Relaxed structures: P63/mmc Zr2N2S(0001) on Pnma SrGd2O4(100)

4 cells of Zr2N2S(0001) on 1 of SrGd2O4(100), with [11-20] along [010]; the film is strained by −4.2% and −4.5% in the plane and +3.5% along its normal. The learned potential PET-MAD placed the film on the substrate, for up to three pairs of terminations. DFT then relaxed up to 6 Å on each side of the interface, with the rest of the substrate held and the rest of the film rigid, and the same atoms of each slab alone.

The interface (16 Gd, 32 N, 32 O, 16 S, 8 Sr and 32 Zr atoms), relaxed in r2SCAN+rVV10:
136
Lattice="3.4505 0 0 0 11.9805 0 0 0 60.48" pbc="T T F"
Sr 0.867 7.939 7.094
O 2.589 9.642 7.328
O 2.587 6.229 8.007
Gd 0.861 10.694 8.538
O 0.863 0.871 8.718
Gd 0.864 4.712 8.739
O 2.589 3.558 9.328
O 0.864 8.555 9.52
Gd 2.588 1.353 9.98
Gd 2.589 7.381 10.146
O 2.588 11.008 10.083
O 0.861 5.789 10.603
O 0.863 2.147 11.497
Sr 0.864 10.271 11.835
Sr 2.588 4.106 11.883
O 2.588 8.071 12.227
O 2.588 11.764 13.035
Gd 0.863 7.316 13.514
Gd 0.863 1.348 13.598
O 0.863 5.039 13.618
O 2.588 2.597 14.239
O 0.863 9.384 14.453
O 2.588 6.941 15.074
Gd 2.588 10.633 15.093
Gd 2.588 4.664 15.178
O 0.863 0.216 15.657
O 0.863 3.839 16.5
Sr 2.588 1.79 16.859
Sr 0.863 7.78 16.86
O 2.588 9.829 17.219
O 2.588 6.207 18.062
Gd 0.863 10.654 18.541
O 0.863 0.951 18.645
Gd 0.863 4.642 18.626
O 2.588 3.394 19.266
O 0.863 8.587 19.48
Gd 2.588 7.338 20.121
O 2.588 11.03 20.101
Gd 2.588 1.326 20.205
O 0.863 5.774 20.684
O 0.863 2.19 21.496
Sr 0.863 10.11 21.843
Sr 2.588 4.267 21.918
O 2.588 8.16 22.238
O 2.588 11.765 23.113
Gd 0.863 1.365 23.547
Gd 0.863 7.367 23.721
O 0.863 5.028 23.773
O 2.588 2.612 24.274
O 0.863 9.543 24.353
O 2.588 6.946 25.077
Gd 2.588 10.635 25.07
Gd 2.587 4.801 25.315
O 0.863 0.231 25.599
Sr 2.588 1.733 26.513
O 0.863 3.777 26.636
N 2.588 5.264 28.374
Zr 0.863 4.143 28.639
N 0.863 8.21 28.551
N 2.588 11.175 28.582
N 0.863 1.951 28.662
Zr 2.588 7.176 29.138
Zr 0.863 10.151 29.224
Zr 2.588 1.111 29.516
S 0.863 6.151 31.022
S 2.588 3.202 31.088
S 2.588 9.162 31.094
S 0.863 0.097 31.217
Zr 0.863 4.16 32.971
Zr 2.588 7.133 32.996
Zr 2.588 1.173 33.091
Zr 0.863 10.127 33.075
N 2.588 5.155 33.521
N 0.863 8.13 33.535
N 0.863 2.172 33.555
N 2.588 11.14 33.568
N 2.588 1.155 35.313
N 0.863 4.15 35.313
N 2.588 7.145 35.313
N 0.863 10.14 35.313
Zr 0.864 2.155 35.825
Zr 2.589 5.151 35.825
Zr 0.864 8.146 35.825
Zr 2.589 11.141 35.825
S 0.864 0.16 37.758
S 2.589 3.155 37.758
S 0.864 6.15 37.758
S 2.589 9.145 37.758
Zr 0.862 2.159 39.691
Zr 2.588 5.154 39.691
Zr 0.862 8.149 39.691
Zr 2.588 11.144 39.691
N 2.588 1.159 40.202
N 0.862 4.154 40.202
N 2.588 7.149 40.202
N 0.862 10.144 40.202
N 0.864 2.16 41.959
N 2.589 5.155 41.959
N 0.864 8.15 41.959
N 2.589 11.146 41.959
Zr 2.588 1.16 42.471
Zr 0.863 4.155 42.471
Zr 2.588 7.15 42.471
Zr 0.863 10.145 42.471
S 0.864 0.16 44.405
S 2.589 3.155 44.405
S 0.864 6.15 44.405
S 2.589 9.145 44.405
Zr 2.588 1.158 46.337
Zr 0.863 4.153 46.337
Zr 2.588 7.148 46.337
Zr 0.863 10.143 46.337
N 0.863 2.157 46.85
N 2.588 5.152 46.85
N 0.863 8.147 46.85
N 2.588 11.142 46.85
N 2.588 1.155 48.605
N 0.863 4.15 48.605
N 2.588 7.145 48.605
N 0.863 10.14 48.605
Zr 0.862 2.155 49.111
Zr 2.587 5.15 49.111
Zr 0.862 8.145 49.111
Zr 2.587 11.14 49.111
S 0.864 0.159 51.029
S 2.589 3.154 51.029
S 0.864 6.149 51.029
S 2.589 9.144 51.029
Zr 0.866 2.156 52.934
Zr 2.591 5.151 52.934
Zr 0.866 8.146 52.934
Zr 2.591 11.141 52.934
N 2.591 1.156 53.555
N 0.865 4.151 53.555
N 2.591 7.146 53.555
N 0.865 10.141 53.555

The strained slab of P63/mmc Zr2N2S(0001) alone (32 N, 16 S and 32 Zr atoms), relaxed in r2SCAN+rVV10:
80
Lattice="3.4505 0 0 0 11.9805 0 0 0 38.4" pbc="T T F"
N 0.863 2.154 6.719
N 2.588 5.149 6.719
N 0.863 8.144 6.719
N 2.588 11.139 6.719
Zr 2.588 1.154 7.315
Zr 0.862 4.149 7.315
Zr 2.588 7.144 7.315
Zr 0.862 10.14 7.315
S 0.863 0.156 9.225
S 2.588 3.151 9.225
S 0.863 6.146 9.225
S 2.588 9.141 9.225
Zr 2.588 1.153 11.151
Zr 0.862 4.149 11.151
Zr 2.588 7.144 11.151
Zr 0.862 10.139 11.151
N 0.862 2.154 11.662
N 2.588 5.149 11.662
N 0.862 8.144 11.662
N 2.588 11.139 11.662
N 2.587 1.152 13.425
N 0.862 4.147 13.425
N 2.587 7.142 13.425
N 0.862 10.137 13.425
Zr 0.863 2.152 13.937
Zr 2.588 5.147 13.937
Zr 0.863 8.143 13.937
Zr 2.588 11.138 13.937
S 0.863 0.157 15.87
S 2.588 3.152 15.87
S 0.863 6.147 15.87
S 2.588 9.142 15.87
Zr 0.862 2.155 17.803
Zr 2.587 5.151 17.803
Zr 0.862 8.146 17.803
Zr 2.587 11.141 17.803
N 2.587 1.156 18.314
N 0.862 4.151 18.314
N 2.587 7.146 18.314
N 0.862 10.141 18.314
N 0.863 2.157 20.071
N 2.588 5.152 20.071
N 0.863 8.147 20.071
N 2.588 11.142 20.071
Zr 2.587 1.157 20.583
Zr 0.862 4.152 20.583
Zr 2.587 7.147 20.583
Zr 0.862 10.142 20.583
S 0.864 0.157 22.517
S 2.589 3.152 22.517
S 0.864 6.147 22.517
S 2.589 9.142 22.517
Zr 2.588 1.154 24.45
Zr 0.862 4.149 24.45
Zr 2.588 7.145 24.45
Zr 0.862 10.14 24.45
N 0.863 2.154 24.962
N 2.588 5.149 24.962
N 0.863 8.144 24.962
N 2.588 11.139 24.962
N 2.587 1.152 26.718
N 0.862 4.147 26.718
N 2.587 7.142 26.718
N 0.862 10.137 26.718
Zr 0.861 2.152 27.223
Zr 2.587 5.147 27.223
Zr 0.861 8.142 27.223
Zr 2.587 11.137 27.223
S 0.863 0.156 29.141
S 2.588 3.151 29.141
S 0.863 6.146 29.141
S 2.588 9.141 29.141
Zr 0.865 2.153 31.046
Zr 2.59 5.148 31.046
Zr 0.865 8.143 31.046
Zr 2.59 11.138 31.046
N 2.59 1.153 31.668
N 0.865 4.148 31.668
N 2.59 7.143 31.668
N 0.865 10.138 31.668
